Relaxed structures from a DFT study of a free-standing (110) film of 7 cation layers cut from monoclinic (P21/c) Hf0.5Zr0.5O2; Hf and Zr in alternate planes, bare

They can include metastable forms, forms that only their symmetry keeps from distorting, and reference structures, such as a clean host or a free molecule. Many lattices were held, and may come from another functional. Learned potentials proposed many of the starting structures, and made any amorphous part.

A film (7 Hf, 28 O and 7 Zr atoms), relaxed in r2SCAN+rVV10:
42
Lattice="5.2694 0 0 -0.8172 7.2492 0 0 0 25.8" pbc="T T F"
O 1.263 4.261 7.001
Zr 1.948 2.403 7.661
O 0.657 0.488 7.829
O 3.163 0.429 7.887
O 3.705 3.209 7.921
Hf 1.083 6.034 7.897
Zr 4.567 0.129 9.418
O -0.274 5.5 9.35
O 2.387 5.578 9.377
O 1.753 2.843 9.535
Hf 3.697 3.853 9.821
O 4.467 1.999 10.236
O 1.153 0.361 10.705
Zr 1.142 5.779 11.173
Hf 1.011 2.284 11.379
O -0.171 4.088 11.531
O 2.961 6.864 11.453
O 2.456 3.974 11.618
O 2.346 1.806 12.986
O 4.984 1.775 13.025
O 1.084 6.234 13.145
Zr 3.736 3.558 13.278
Hf 3.706 0.11 13.43
O 3.727 5.54 13.798
O 0.267 3.826 14.446
Zr 1.139 1.984 14.736
Hf 0.214 5.826 14.941
O 2.891 3.195 15.102
O 2.476 0.23 15.248
O 5.118 0.341 15.155
O 1.47 5.279 16.576
O 4.138 5.374 16.688
O 1.179 2.328 16.762
Zr 2.865 7.063 16.987
Hf 2.844 3.667 17.17
O 3.794 1.85 17.312
Zr 0.316 5.489 18.31
O 0.119 0.111 18.443
Hf 0.189 2.174 18.41
O 4.286 3.849 18.73
O 1.895 6.674 18.656
O 1.536 3.729 18.799

A film (7 Hf, 28 O and 7 Zr atoms), relaxed in r2SCAN+rVV10:
42
Lattice="5.2694 0 0 -0.8172 7.2492 0 0 0 25.9" pbc="T T F"
O 1.318 4.492 7
Zr 0.815 2.71 7.821
O 0.67 0.607 7.912
O 3.344 0.279 8.003
Hf 1.11 6.196 8.005
O 4.284 3.301 8.093
O 1.771 2.903 9.545
O 2.34 5.547 9.544
O -0.294 5.577 9.482
Zr 4.522 0.089 9.609
Hf 3.683 3.893 9.921
O 4.48 2.012 10.35
O 1.206 0.397 10.793
Zr 1.11 5.784 11.286
Hf 1.025 2.305 11.448
O -0.211 4.11 11.613
O 2.968 6.862 11.581
O 2.422 3.966 11.735
O 2.35 1.809 13.086
O 4.993 1.788 13.113
O 1.073 6.255 13.256
Zr 3.728 3.562 13.38
Hf 3.701 0.127 13.55
O 3.712 5.545 13.907
O 0.265 3.839 14.537
Zr 1.133 1.994 14.825
Hf 0.202 5.834 15.045
O 2.89 3.197 15.204
O 5.106 0.355 15.255
O 2.464 0.242 15.36
O 1.46 5.287 16.677
O 4.127 5.383 16.789
O 1.157 2.348 16.854
Zr 2.854 7.071 17.094
Hf 2.833 3.675 17.27
O 3.774 1.855 17.422
Zr 0.306 5.496 18.411
O 0.114 0.121 18.541
Hf 0.18 2.184 18.508
O 4.277 3.858 18.83
O 1.89 6.674 18.762
O 1.526 3.734 18.9

A film (7 Hf, 28 O and 7 Zr atoms), relaxed in r2SCAN+rVV10:
42
Lattice="5.2694 0 0 -0.8172 7.2492 0 0 0 25.8" pbc="T T F"
O 3.277 2.091 7.016
O 0.506 1.99 7.075
O 2.149 6.376 7.172
Zr 4.609 3.694 7.373
O -0.531 5.787 7.387
Hf 4.494 0.359 7.536
O 1.018 4.017 8.483
Zr 1.955 2.188 8.639
Hf 1.123 6.037 8.814
O 3.645 3.539 9.045
O 0.675 0.463 9.119
O 3.334 0.552 9.233
O -0.31 5.5 10.641
O 2.332 5.599 10.553
O 1.942 2.657 10.724
Zr 4.589 0.029 10.88
Hf 3.661 3.872 11.064
O 4.57 2.05 11.348
O 1.104 0.332 12.016
Zr 1.096 5.748 12.379
Hf 1.066 2.302 12.533
O 2.931 6.859 12.694
O 2.46 4.025 12.806
O -0.177 4.063 12.76
O 2.353 1.853 14.174
O 4.977 1.752 14.256
Zr 3.79 3.579 14.416
O 1.049 6.236 14.379
Hf 3.656 0.096 14.649
O 3.683 5.516 15.099
O 0.368 3.878 15.556
Zr 1.099 2.014 16.008
O 3.091 2.996 16.275
O 2.422 0.255 16.435
Hf 0.239 5.738 16.357
O 5.076 0.331 16.45
O 1.114 2.662 17.885
O 1.653 5.393 17.888
Zr 2.907 7.072 17.938
O 4.162 5.326 17.961
Hf 2.882 3.496 18.112
O 3.549 1.642 18.784
